Relaxed point defects in SiCGa3N3 (Pmn21)

Each is one defect in a periodic cell, named by the atoms that it adds and removes. Nearby atoms may have rearranged, and its site needn't be the most stable one. Unless it was free, the lattice is the bulk crystal's, which may come from another functional.

One interstitial Ga atom (C12Ga37N36Si12, charge +2, atomic moments summing to 0.8 μB), loosely relaxed in r2SCAN:
97
Lattice="0 0 -10.295 9.4362 0 -5.1475 0 -10.9287 0" pbc="T T T"
C 6.288 -10.599 -13.643
C 9.435 -10.598 -13.649
N 9.424 -4.966 -13.477
N 7.86 -2.166 -13.482
N 7.877 -7.746 -13.372
N 6.288 -4.948 -13.41
Si 7.867 -0.451 -12.96
Ga 6.287 -8.759 -12.867
Ga 4.705 -5.899 -12.817
Ga 7.871 -5.899 -12.814
Ga 6.287 -3.097 -12.817
Ga 9.429 -3.13 -12.849
C 1.572 -0.341 -11.079
C 4.707 -0.335 -11.081
C 7.869 -0.335 -11.08
N 3.128 -8.774 -10.895
N 6.289 -8.769 -10.883
N 1.557 -5.962 -10.907
N 4.706 -5.944 -10.885
N 7.871 -5.943 -10.883
N 3.139 -3.176 -10.908
N 6.288 -3.157 -10.894
Si 3.139 -10.493 -10.381
Si 6.288 -10.512 -10.417
Ga 1.594 -7.784 -10.256
Ga 4.694 -7.79 -10.33
Ga 7.881 -7.79 -10.33
Ga 0.022 -4.988 -10.262
Ga 3.118 -4.986 -10.302
Ga 6.288 -4.976 -10.309
Ga 1.569 -2.191 -10.321
Ga 4.707 -2.187 -10.316
Ga 7.871 -2.188 -10.318
C 6.288 -10.657 -8.528
C 3.137 -10.602 -8.498
N 4.663 -7.752 -8.382
N 7.913 -7.751 -8.38
N 3.089 -4.935 -8.353
N 6.288 -4.913 -8.367
N 1.565 -7.741 -8.318
N 1.561 -2.17 -8.334
N 4.704 -2.169 -8.323
N 7.871 -2.169 -8.323
Ga 6.288 -8.815 -8.005
Ga 4.638 -5.851 -7.862
Ga 7.94 -5.851 -7.862
Si 1.566 -0.457 -7.813
Si 4.698 -0.458 -7.811
Si 7.878 -0.458 -7.811
Ga 0.032 -8.766 -7.706
Ga 3.122 -8.753 -7.748
Ga 1.552 -5.923 -7.698
Ga 3.127 -3.115 -7.696
Ga 6.287 -3.106 -7.702
Ga 6.287 -6.955 -6.498
C 1.567 -0.341 -5.931
C 4.714 -0.31 -5.931
C 7.861 -0.31 -5.93
N 1.584 -5.962 -5.76
N 0.002 -3.177 -5.763
N 3.153 -3.184 -5.756
N 9.424 -3.185 -5.756
N 6.288 -3.144 -5.754
N 0.012 -8.772 -5.746
N 3.108 -8.77 -5.749
N 4.742 -5.983 -5.715
N 7.833 -5.983 -5.716
N 6.289 -8.713 -5.642
Si 0.002 -10.493 -5.232
Si 3.125 -10.496 -5.235
Si 6.288 -10.492 -5.226
Ga 0.024 -4.986 -5.153
Ga 1.569 -2.191 -5.174
Ga 4.705 -2.165 -5.169
Ga 7.871 -2.166 -5.171
Ga 1.548 -7.783 -5.109
Ga 3.117 -4.985 -5.114
Ga 6.287 -4.862 -4.998
Ga 4.558 -7.867 -4.942
Ga 8.018 -7.866 -4.942
C 3.141 -10.599 -3.355
C 0.002 -10.602 -3.35
N 1.575 -7.739 -3.173
N 3.152 -4.964 -3.181
N 0.053 -4.935 -3.205
N 1.578 -2.17 -3.187
N 4.714 -2.165 -3.186
N 4.697 -7.747 -3.077
Si 1.574 -0.457 -2.666
Si 4.71 -0.45 -2.665
Ga 0.02 -8.751 -2.602
Ga 3.106 -8.766 -2.561
Ga 3.146 -3.127 -2.551
Ga 1.591 -5.922 -2.55
Ga 0.013 -3.115 -2.547
N 0.033 -8.77 -0.602
Si 0.015 -10.496 -0.088

One interstitial Si atom (C12Ga36N36Si13, charge +4), loosely relaxed in r2SCAN:
97
Lattice="0 0 -10.295 9.4362 0 -5.1475 0 -10.9287 0" pbc="T T T"
C 6.297 -10.573 -13.643
N 7.876 -7.724 -13.455
N 6.299 -4.95 -13.359
N 7.905 -2.151 -13.365
Si 7.888 -0.373 -12.992
Ga 6.301 -8.691 -12.9
Ga 6.283 -3.11 -12.912
Ga 4.707 -5.912 -12.801
Ga 7.89 -5.912 -12.8
C 1.588 -0.313 -11.07
C 4.713 -0.256 -11.09
C 7.888 -0.239 -11.095
N 3.04 -3.235 -10.953
N 3.153 -8.72 -10.892
N 6.301 -8.708 -10.896
N 1.577 -5.952 -10.903
N 4.741 -5.902 -10.86
N 7.862 -5.902 -10.859
Ga 8.121 -2.143 -10.823
N 6.308 -2.96 -10.623
Ga 4.453 -2.133 -10.631
Si 6.299 -10.395 -10.462
Si 3.133 -10.419 -10.374
Ga 1.575 -7.765 -10.26
Ga 4.719 -7.75 -10.266
Ga 7.884 -7.752 -10.264
Ga 0.007 -5.023 -10.281
Ga 1.525 -2.167 -10.341
Ga 3.131 -5.035 -10.249
Ga 6.301 -4.982 -10.19
Si 6.346 -1.756 -9.172
C 6.31 -10.807 -8.582
C 0.028 -10.574 -8.497
C 3.15 -10.589 -8.493
N 1.639 -2.158 -8.353
N 4.734 -7.787 -8.325
N 7.874 -7.784 -8.324
N 1.592 -7.738 -8.324
N 0.015 -4.994 -8.346
N 3.172 -4.984 -8.315
N 6.3 -5.036 -8.263
N 9.429 -4.983 -8.312
N 4.849 -2.164 -8.326
N 7.759 -2.171 -8.249
Ga 0.115 -3.196 -7.781
Si 1.582 -0.438 -7.803
Ga 0.022 -8.707 -7.736
Ga 3.138 -8.724 -7.728
Ga 6.306 -8.683 -7.72
Ga 4.709 -5.974 -7.658
Ga 7.893 -5.974 -7.656
Ga 1.582 -5.931 -7.688
Ga 3.164 -3.178 -7.7
Si 4.649 -0.405 -7.732
Si 7.965 -0.407 -7.71
Ga 6.313 -3.405 -7.373
C 1.579 -0.315 -5.922
C 4.724 -0.321 -5.89
C 7.883 -0.315 -5.871
N 6.303 -8.763 -5.765
N 1.587 -5.952 -5.753
N 0.133 -3.237 -5.819
N 3.195 -3.177 -5.763
N 9.405 -3.178 -5.756
N 0.015 -8.721 -5.743
N 3.158 -8.746 -5.747
N 4.739 -5.961 -5.723
N 7.858 -5.96 -5.722
N 6.298 -3.2 -5.542
Si 6.3 -10.458 -5.22
Si 0.036 -10.421 -5.22
Si 3.141 -10.446 -5.221
Ga 1.633 -2.168 -5.185
Ga 1.596 -7.767 -5.114
Ga 4.72 -7.787 -5.101
Ga 7.884 -7.786 -5.1
Ga 0.032 -5.031 -5.097
Ga 3.157 -5.019 -5.129
Ga 4.706 -2.17 -5.122
Ga 7.891 -2.173 -5.117
Ga 6.297 -5.076 -5.004
C 0.021 -10.592 -3.34
C 3.144 -10.578 -3.349
N 1.58 -7.737 -3.178
N 4.728 -7.723 -3.161
N 3.15 -4.982 -3.194
N 1.538 -2.162 -3.198
N 4.695 -2.149 -3.109
Si 1.59 -0.439 -2.657
Si 4.713 -0.395 -2.687
Ga 0.034 -8.722 -2.582
Ga 3.15 -8.71 -2.592
Ga 0.006 -3.174 -2.556
Ga 3.081 -3.179 -2.613
Ga 1.585 -5.927 -2.543
N 0.013 -8.74 -0.6
Si 0.032 -10.44 -0.072

One interstitial Si atom (C12Ga36N36Si13, charge +3, atomic moments summing to 0.6 μB), loosely relaxed in r2SCAN:
97
Lattice="0 0 -10.295 9.4362 0 -5.1475 0 -10.9287 0" pbc="T T T"
C 6.304 -10.579 -13.628
N 7.882 -7.736 -13.465
N 6.301 -5.008 -13.442
N 7.899 -2.157 -13.438
Si 7.887 -0.415 -12.975
Ga 6.304 -8.699 -12.902
Ga 6.31 -3.173 -12.934
Ga 4.712 -5.925 -12.825
Ga 7.891 -5.924 -12.823
C 1.585 -0.321 -11.055
C 4.709 -0.278 -11.09
C 7.895 -0.285 -11.083
N 6.31 -3.231 -10.953
N 3.15 -8.741 -10.886
N 6.303 -8.722 -10.9
N 4.721 -5.954 -10.886
N 7.883 -5.953 -10.883
N 1.579 -5.946 -10.904
N 3.107 -3.207 -10.935
Ga 4.662 -2.216 -10.673
Ga 7.954 -2.217 -10.623
Si 6.303 -10.416 -10.468
Si 3.14 -10.446 -10.371
Ga 1.582 -7.763 -10.259
Ga 4.717 -7.776 -10.266
Ga 7.888 -7.776 -10.266
Ga 0.007 -5.012 -10.277
Ga 3.148 -5.023 -10.268
Ga 6.301 -5.039 -10.269
Ga 1.574 -2.175 -10.324
Si 6.284 -1.492 -9.008
C 0.024 -10.578 -8.48
C 3.133 -10.575 -8.479
C 6.3 -10.639 -8.48
N 4.727 -7.773 -8.324
N 7.876 -7.773 -8.324
N 1.583 -7.725 -8.322
N 0.012 -4.971 -8.341
N 3.171 -4.964 -8.329
N 6.299 -5.026 -8.317
N 9.429 -4.964 -8.329
N 1.623 -2.157 -8.333
N 7.756 -2.127 -8.26
N 4.846 -2.127 -8.224
Si 1.573 -0.439 -7.789
Ga 0.018 -8.713 -7.73
Ga 3.13 -8.704 -7.723
Ga 6.302 -8.679 -7.709
Ga 4.706 -5.96 -7.687
Ga 7.891 -5.959 -7.687
Ga 1.58 -5.911 -7.694
Ga 0.062 -3.163 -7.74
Ga 3.151 -3.164 -7.69
Si 7.992 -0.35 -7.676
Si 4.609 -0.348 -7.664
Ga 6.305 -3.387 -7.433
C 1.584 -0.322 -5.909
C 7.886 -0.306 -5.855
N 4.729 -5.963 -5.752
N 7.873 -5.96 -5.753
N 1.588 -5.948 -5.757
N 0.068 -3.207 -5.783
N 3.179 -3.173 -5.755
N 9.433 -3.171 -5.757
C 4.719 -0.302 -5.846
N 0.018 -8.742 -5.739
N 3.149 -8.744 -5.74
N 6.302 -8.749 -5.746
N 6.306 -3.204 -5.59
Si 0.03 -10.447 -5.224
Si 3.129 -10.442 -5.197
Si 6.304 -10.445 -5.197
Ga 1.603 -2.176 -5.179
Ga 1.585 -7.764 -5.113
Ga 4.716 -7.782 -5.103
Ga 7.887 -7.78 -5.105
Ga 6.3 -5.084 -5.058
Ga 0.022 -5.023 -5.121
Ga 3.159 -5.014 -5.131
Ga 4.711 -2.178 -5.129
Ga 7.9 -2.177 -5.128
C 0.035 -10.574 -3.334
C 3.143 -10.578 -3.332
N 1.583 -7.725 -3.174
N 4.723 -7.739 -3.168
N 3.153 -4.975 -3.195
N 1.546 -2.156 -3.187
N 4.711 -2.159 -3.139
Si 4.72 -0.413 -2.685
Ga 0.036 -8.705 -2.574
Ga 3.149 -8.713 -2.583
Ga 3.105 -3.166 -2.6
Si 1.595 -0.438 -2.64
Ga 1.583 -5.911 -2.546
Ga 0.022 -3.165 -2.543
N 0.018 -8.743 -0.592
Si 0.039 -10.443 -0.052

N in place of one Ga atom (C12Ga35N37Si12, charge +2), loosely relaxed in r2SCAN:
96
Lattice="0 0 -10.295 9.4362 0 -5.1475 0 -10.9287 0" pbc="T T T"
Ga 9.434 -4.993 -15.408
C 6.269 -10.598 -13.631
N 8.251 -8.006 -13.473
N 6.357 -5.013 -13.451
N 9.435 -4.946 -13.466
N 7.911 -2.08 -13.461
Si 7.822 -0.372 -12.911
Ga 6.341 -8.792 -12.849
Ga 4.742 -5.911 -12.817
Ga 7.942 -5.948 -12.811
Ga 6.329 -3.136 -12.831
Ga 9.433 -3.106 -12.805
C 1.575 -0.32 -11.029
C 4.721 -0.336 -11.046
C 7.869 -0.309 -11.044
N 3.151 -8.756 -10.869
N 6.291 -8.75 -10.88
N 1.567 -5.967 -10.859
N 4.715 -5.952 -10.877
N 7.867 -5.982 -10.895
N 3.136 -3.187 -10.869
N 6.302 -3.186 -10.892
N 9.435 -3.189 -10.871
Si 3.159 -10.48 -10.361
Si 6.288 -10.474 -10.356
Ga 1.549 -7.811 -10.378
Ga 4.716 -7.772 -10.251
Ga 6.294 -5.009 -10.263
Ga 1.565 -2.189 -10.305
Ga 4.721 -2.205 -10.304
Ga 7.864 -2.187 -10.302
Ga 7.879 -7.803 -10.25
Ga 3.143 -5.009 -10.247
Ga 9.434 -5.016 -10.247
C 3.166 -10.598 -8.482
C 6.287 -10.598 -8.467
C 0 -10.204 -8.42
N 1.188 -8.007 -8.316
N 4.619 -7.739 -8.302
N 7.82 -7.733 -8.298
N 3.077 -5.01 -8.301
N 6.272 -4.977 -8.313
N 4.699 -2.189 -8.307
N 7.853 -2.171 -8.304
N 1.52 -2.079 -8.312
N 0.001 -8.744 -8.161
Si 4.724 -0.47 -7.782
Si 7.865 -0.454 -7.791
Si 1.612 -0.37 -7.762
Ga 3.097 -8.793 -7.699
Ga 6.246 -8.731 -7.735
Ga 1.494 -5.942 -7.659
Ga 4.693 -5.91 -7.672
Ga 7.85 -5.914 -7.681
Ga 6.282 -3.15 -7.673
Ga 3.103 -3.132 -7.681
C 1.567 -0.309 -5.894
C 4.715 -0.335 -5.899
C 7.863 -0.321 -5.885
N 6.286 -8.757 -5.725
N 3.147 -8.75 -5.731
N 1.568 -5.979 -5.744
N 4.719 -5.951 -5.732
N 7.866 -5.967 -5.715
N 3.132 -3.185 -5.742
N 6.298 -3.186 -5.723
N 9.435 -3.181 -5.739
N 0.002 -8.756 -5.599
Si 9.433 -10.426 -5.327
Si 3.147 -10.475 -5.208
Si 6.277 -10.48 -5.216
Si 0.001 -10.448 -5.202
Ga 7.886 -7.811 -5.236
Ga 1.569 -2.186 -5.153
Ga 4.713 -2.204 -5.156
Ga 7.869 -2.188 -5.159
Ga 1.561 -7.802 -5.102
Ga 4.721 -7.772 -5.103
Ga 3.141 -5.008 -5.112
Ga 6.29 -5.009 -5.103
C 0 -10.626 -3.32
C 3.149 -10.598 -3.318
N 4.818 -7.739 -3.154
N 0 -4.979 -3.154
N 3.163 -4.977 -3.162
N 1.581 -2.171 -3.155
N 4.735 -2.189 -3.16
N 1.617 -7.733 -3.149
Ga 0.001 -8.727 -2.697
Ga 3.191 -8.731 -2.586
Si 1.571 -0.454 -2.642
Si 4.712 -0.47 -2.634
Ga 1.586 -5.914 -2.531
Ga 3.153 -3.15 -2.524
Ga 0 -3.139 -2.538
N 0.001 -8.75 -0.693

N in place of one Ga atom (C12Ga35N37Si12, charge -2), loosely relaxed in r2SCAN:
96
Lattice="0 0 -10.295 9.4362 0 -5.1475 0 -10.9287 0" pbc="T T T"
C 6.149 -10.586 -13.6
N 7.734 -7.653 -13.489
N 6.276 -4.918 -13.443
N 7.848 -2.086 -13.413
N 8.824 -10.303 -13.192
Ga 6.315 -8.698 -12.88
Ga 4.724 -5.915 -12.828
Ga 7.866 -5.931 -12.837
Ga 6.273 -3.119 -12.809
Ga 9.434 -3.09 -12.813
Si 7.608 -0.417 -12.773
C 1.641 -0.341 -11.129
C 4.714 -0.334 -11.045
N 3.149 -8.754 -10.898
N 6.272 -8.762 -10.869
N 4.713 -5.952 -10.88
N 1.569 -5.925 -10.901
N 7.857 -5.933 -10.882
N 3.147 -3.183 -10.878
N 6.275 -3.192 -10.865
N 9.426 -3.164 -10.871
C 7.772 -0.379 -10.939
N 9.422 -8.757 -10.741
Si 3.178 -10.461 -10.379
Si 9.403 -10.437 -10.429
Si 6.265 -10.462 -10.308
Ga 7.882 -7.794 -10.31
Ga 1.583 -2.17 -10.313
Ga 4.715 -2.184 -10.289
Ga 1.569 -7.765 -10.221
Ga 4.714 -7.783 -10.242
Ga 0.003 -4.992 -10.242
Ga 3.138 -5.011 -10.242
Ga 6.288 -5.016 -10.244
Ga 7.839 -2.211 -10.246
C 0.438 -10.492 -8.728
C 3.293 -10.574 -8.496
C 6.328 -10.578 -8.433
N 1.676 -7.7 -8.363
N 4.758 -7.729 -8.302
N 7.848 -7.713 -8.332
N 6.291 -4.956 -8.297
N 0 -4.917 -8.301
N 3.154 -4.946 -8.304
N 4.744 -2.161 -8.293
N 7.863 -2.177 -8.261
N 1.601 -2.14 -8.317
Si 1.791 -0.429 -7.793
Si 4.79 -0.434 -7.772
Si 7.89 -0.441 -7.777
Ga 3.133 -8.695 -7.749
Ga 6.315 -8.709 -7.706
Ga 1.556 -5.962 -7.702
Ga 4.715 -5.918 -7.677
Ga 7.868 -5.918 -7.677
Ga 3.164 -3.141 -7.675
Ga 6.297 -3.146 -7.644
C 1.584 -0.317 -5.938
C 4.736 -0.324 -5.895
C 7.902 -0.287 -5.871
N 3.164 -8.743 -5.747
N 6.299 -8.745 -5.721
N 1.573 -5.94 -5.748
N 4.729 -5.939 -5.729
N 7.874 -5.93 -5.742
N 3.151 -3.176 -5.733
N 6.305 -3.159 -5.7
Si 3.152 -10.449 -5.23
Si 6.299 -10.448 -5.182
Ga 1.537 -7.803 -5.175
Ga 1.571 -2.175 -5.17
Ga 4.728 -7.774 -5.09
Ga -0.001 -5.007 -5.117
Ga 3.14 -5.011 -5.111
Ga 6.308 -5.001 -5.084
Ga 4.717 -2.176 -5.139
Ga 7.876 -2.141 -5.121
Ga 7.891 -7.777 -5.04
C 3.108 -10.581 -3.356
C 0.005 -10.63 -3.341
N 1.585 -7.714 -3.197
N 4.682 -7.729 -3.154
N -0.001 -4.953 -3.168
N 3.145 -4.963 -3.167
N 1.573 -2.185 -3.182
N 4.687 -2.159 -3.147
Ga 0 -8.705 -2.691
Si 1.575 -0.457 -2.692
Ga 3.122 -8.715 -2.591
Si 4.639 -0.436 -2.637
Ga 1.57 -5.919 -2.542
Ga 3.137 -3.152 -2.528
Ga 0.004 -3.141 -2.516
N 0.014 -8.684 -0.691
N 0.002 -3.155 -0.567
Si 0.109 -10.386 -0.26

N in place of one Ga atom (C12Ga35N37Si12, charge -4), loosely relaxed in r2SCAN:
96
Lattice="0 0 -10.295 9.4362 0 -5.1475 0 -10.9287 0" pbc="T T T"
C 6.126 -10.613 -13.634
N 8.548 -9.679 -13.607
N 7.303 -7.352 -13.576
N 7.824 -2.084 -13.453
N 6.247 -4.82 -13.419
Si 7.854 -0.225 -13.011
Ga 6.298 -8.736 -12.875
Ga 9.424 -3.038 -12.852
Ga 4.767 -5.934 -12.836
Ga 7.85 -5.819 -12.806
Ga 6.271 -3.036 -12.815
C 1.635 -0.361 -11.114
C 4.724 -0.334 -11.052
C 7.884 -0.295 -11.089
N 3.159 -8.766 -10.877
N 6.291 -8.75 -10.869
N 1.59 -5.951 -10.884
N 4.74 -5.957 -10.873
N 7.882 -5.917 -10.859
N 3.156 -3.197 -10.866
N 6.296 -3.16 -10.86
Si 3.164 -10.477 -10.365
Si 6.316 -10.466 -10.385
Ga 7.91 -7.794 -10.304
Ga 1.583 -2.169 -10.289
Ga 4.721 -2.18 -10.29
Ga 7.875 -2.144 -10.327
Ga 1.572 -7.804 -10.188
Ga 4.726 -7.793 -10.232
Ga 0.004 -5.023 -10.243
Ga 3.156 -5.027 -10.229
Ga 6.306 -4.995 -10.238
C 0.161 -10.763 -8.631
C 3.226 -10.585 -8.483
C 6.327 -10.602 -8.493
C 9.435 -10.639 -8.484
N 1.708 -7.651 -8.345
N 4.771 -7.749 -8.289
N 7.865 -7.734 -8.32
N 6.31 -4.974 -8.294
N 0.014 -4.896 -8.295
N 3.181 -4.938 -8.289
N 4.752 -2.166 -8.299
N 7.869 -2.188 -8.319
N 1.628 -2.147 -8.299
Si 7.878 -0.464 -7.793
Si 1.638 -0.391 -7.789
Si 4.762 -0.437 -7.796
Ga 3.119 -8.704 -7.732
Ga 6.335 -8.736 -7.698
Ga 1.569 -5.932 -7.688
Ga 4.734 -5.933 -7.66
Ga 6.31 -3.157 -7.654
Ga 3.172 -3.127 -7.667
Ga 7.885 -5.947 -7.635
C 1.598 -0.31 -5.907
C 4.726 -0.345 -5.918
C 7.859 -0.347 -5.926
N 6.33 -8.788 -5.727
N 3.189 -8.743 -5.73
N 4.754 -5.963 -5.712
N 7.921 -5.994 -5.724
N 1.595 -5.933 -5.73
N 0.009 -3.156 -5.746
N 3.16 -3.187 -5.722
N 6.307 -3.205 -5.716
N 0.026 -8.738 -5.574
Si 3.161 -10.458 -5.229
Si 6.294 -10.481 -5.196
Si 0.009 -10.412 -5.247
Ga 1.584 -2.168 -5.17
Ga 1.569 -7.795 -5.143
Ga 4.789 -7.799 -5.051
Ga 0.023 -4.986 -5.106
Ga 3.174 -5.02 -5.094
Ga 4.736 -2.194 -5.146
Ga 7.875 -2.171 -5.127
Ga 6.367 -5.068 -5.049
Ga 8.001 -8.037 -4.825
C 3.094 -10.587 -3.352
N 1.559 -7.724 -3.163
N 0.012 -4.964 -3.163
N 3.154 -4.975 -3.152
N 1.57 -2.194 -3.177
N 4.653 -2.152 -3.152
N 4.607 -7.751 -3.128
Si 1.567 -0.465 -2.67
Ga 0 -8.744 -2.617
Ga 3.092 -8.735 -2.568
Si 4.639 -0.438 -2.647
Ga 1.584 -5.928 -2.523
Ga 3.134 -3.162 -2.517
Ga 0 -3.148 -2.52
N 0.08 -8.807 -0.64
N 0.017 -3.176 -0.576
Si 0.049 -10.535 -0.108

N in place of one Ga atom (C12Ga35N37Si12, charge +1, atomic moments summing to 0.8 μB), loosely relaxed in r2SCAN:
96
Lattice="0 0 -10.295 9.4362 0 -5.1475 0 -10.9287 0" pbc="T T T"
Ga 9.434 -4.997 -15.408
C 6.278 -10.595 -13.631
N 8.219 -7.972 -13.496
N 9.435 -4.952 -13.464
N 7.914 -2.08 -13.461
N 6.36 -5.014 -13.448
Ga 6.371 -8.78 -12.854
Si 7.847 -0.359 -12.913
Ga 7.945 -5.975 -12.814
Ga 4.745 -5.914 -12.818
Ga 6.335 -3.134 -12.832
Ga 9.434 -3.114 -12.809
C 1.573 -0.321 -11.039
C 4.72 -0.335 -11.048
C 7.87 -0.31 -11.044
N 3.151 -8.756 -10.876
N 6.292 -8.751 -10.879
N 1.567 -5.964 -10.865
N 4.716 -5.954 -10.876
N 7.866 -5.979 -10.892
N 3.137 -3.189 -10.868
N 6.301 -3.186 -10.892
N 9.435 -3.187 -10.873
Si 3.153 -10.478 -10.364
Si 6.291 -10.476 -10.356
Ga 1.541 -7.813 -10.354
Ga 4.714 -7.78 -10.25
Ga 6.296 -5.011 -10.263
Ga 1.565 -2.182 -10.306
Ga 4.721 -2.201 -10.305
Ga 7.864 -2.18 -10.302
Ga 7.881 -7.805 -10.245
Ga 3.141 -5.013 -10.246
Ga 9.434 -5.016 -10.249
C 3.157 -10.595 -8.482
C 6.284 -10.6 -8.471
C 0 -10.229 -8.468
N 1.218 -7.972 -8.346
N 4.614 -7.743 -8.3
N 7.815 -7.734 -8.295
N 3.073 -5.013 -8.299
N 6.269 -4.977 -8.312
N 4.695 -2.188 -8.307
N 7.851 -2.176 -8.305
N 1.518 -2.081 -8.312
N 0.001 -8.73 -8.138
Si 4.718 -0.463 -7.784
Si 7.865 -0.455 -7.786
Si 1.589 -0.36 -7.764
Ga 3.067 -8.78 -7.703
Ga 6.245 -8.733 -7.731
Ga 1.489 -5.975 -7.665
Ga 4.69 -5.914 -7.673
Ga 7.849 -5.919 -7.677
Ga 3.097 -3.134 -7.683
Ga 6.28 -3.149 -7.673
C 1.567 -0.31 -5.895
C 4.715 -0.335 -5.9
C 7.864 -0.321 -5.893
N 3.147 -8.75 -5.729
N 6.287 -8.756 -5.729
N 1.568 -5.979 -5.742
N 4.719 -5.953 -5.731
N 7.866 -5.965 -5.72
N 3.133 -3.186 -5.742
N 6.297 -3.188 -5.722
N 0.002 -8.752 -5.565
Si 3.146 -10.476 -5.208
Si 6.283 -10.479 -5.218
Si 0.001 -10.442 -5.198
Ga 7.895 -7.813 -5.207
Ga 1.569 -2.18 -5.154
Ga 4.713 -2.201 -5.157
Ga 7.87 -2.181 -5.161
Ga 1.558 -7.804 -5.094
Ga 4.725 -7.778 -5.103
Ga 3.138 -5.01 -5.114
Ga 6.293 -5.012 -5.101
C 0 -10.634 -3.318
C 3.151 -10.6 -3.322
N 4.823 -7.742 -3.154
N -0.001 -4.981 -3.156
N 3.165 -4.977 -3.163
N 1.583 -2.176 -3.157
N 4.737 -2.188 -3.16
N 1.622 -7.733 -3.144
Ga 0.001 -8.735 -2.689
Ga 3.193 -8.733 -2.583
Si 1.571 -0.455 -2.638
Si 4.719 -0.463 -2.636
Ga 1.586 -5.918 -2.528
Ga 0 -3.141 -2.539
Ga 3.154 -3.149 -2.525
N 0 -8.747 -0.703
N -0.001 -3.181 -0.592
Si 0 -10.421 -0.148

N in place of one Ga atom (C12Ga35N37Si12, charge -1, atomic moments summing to 0.7 μB), loosely relaxed in r2SCAN:
96
Lattice="0 0 -10.295 9.4362 0 -5.1475 0 -10.9287 0" pbc="T T T"
C 6.169 -10.577 -13.61
N 7.745 -7.681 -13.497
N 9.435 -4.925 -13.454
N 6.288 -4.929 -13.447
N 7.859 -2.084 -13.421
N 8.796 -10.206 -13.205
Ga 6.298 -8.686 -12.879
Ga 4.724 -5.911 -12.829
Ga 7.875 -5.948 -12.841
Ga 6.273 -3.133 -12.81
Ga 9.435 -3.108 -12.809
Si 7.582 -0.451 -12.773
C 1.631 -0.334 -11.102
C 7.813 -0.363 -10.958
C 4.722 -0.332 -11.045
N 3.152 -8.752 -10.896
N 6.276 -8.757 -10.874
N 1.572 -5.926 -10.9
N 4.715 -5.948 -10.882
N 7.861 -5.94 -10.888
N 3.147 -3.177 -10.875
N 6.285 -3.185 -10.868
N 9.432 -3.168 -10.872
N 9.429 -8.769 -10.742
Si 3.181 -10.455 -10.375
Si 9.425 -10.433 -10.372
Si 6.274 -10.452 -10.32
Ga 7.888 -7.794 -10.311
Ga 6.293 -5.017 -10.251
Ga 1.581 -2.177 -10.313
Ga 4.719 -2.187 -10.29
Ga 7.852 -2.214 -10.253
Ga 1.575 -7.76 -10.222
Ga 4.716 -7.776 -10.243
Ga 0.003 -4.996 -10.246
Ga 3.141 -5.009 -10.244
C 0.399 -10.438 -8.69
C 3.261 -10.573 -8.488
C 6.322 -10.582 -8.446
N 1.653 -7.723 -8.358
N 4.752 -7.729 -8.304
N 7.849 -7.715 -8.333
N 3.144 -4.951 -8.305
N 6.289 -4.957 -8.304
N 4.736 -2.161 -8.295
N 7.862 -2.174 -8.27
N 1.584 -2.125 -8.314
Si 1.789 -0.446 -7.76
Si 4.779 -0.439 -7.774
Si 7.882 -0.446 -7.779
Ga 3.133 -8.689 -7.741
Ga 6.312 -8.707 -7.717
Ga 1.551 -5.971 -7.701
Ga 4.714 -5.914 -7.679
Ga 7.867 -5.916 -7.683
Ga 3.161 -3.147 -7.674
Ga 6.294 -3.149 -7.652
C 1.584 -0.318 -5.916
C 4.733 -0.326 -5.896
C 7.895 -0.293 -5.87
N 3.167 -8.745 -5.743
N 6.299 -8.747 -5.731
N 1.576 -5.946 -5.748
N 4.731 -5.939 -5.732
N 7.874 -5.932 -5.748
N 3.151 -3.176 -5.734
N 6.305 -3.161 -5.707
Si 3.158 -10.447 -5.221
Si 6.291 -10.446 -5.198
Ga 1.543 -7.802 -5.171
Ga 1.574 -2.186 -5.16
Ga 4.729 -7.771 -5.095
Ga 7.882 -7.769 -5.055
Ga 0.002 -5.014 -5.119
Ga 3.142 -5.013 -5.113
Ga 6.309 -5.004 -5.089
Ga 4.719 -2.182 -5.142
Ga 7.875 -2.155 -5.133
C 0.007 -10.627 -3.317
C 3.117 -10.582 -3.344
N 1.586 -7.714 -3.195
N 4.681 -7.725 -3.158
N 0.001 -4.956 -3.172
N 3.147 -4.961 -3.168
N 1.575 -2.18 -3.171
N 4.697 -2.159 -3.148
Ga 0.002 -8.695 -2.688
Si 1.58 -0.46 -2.678
Ga 3.123 -8.71 -2.589
Si 4.648 -0.44 -2.636
Ga 1.572 -5.916 -2.542
Ga 3.142 -3.153 -2.527
Ga 0.003 -3.146 -2.52
N 0.015 -8.69 -0.68
N 0.003 -3.157 -0.571
Si 0.089 -10.387 -0.294
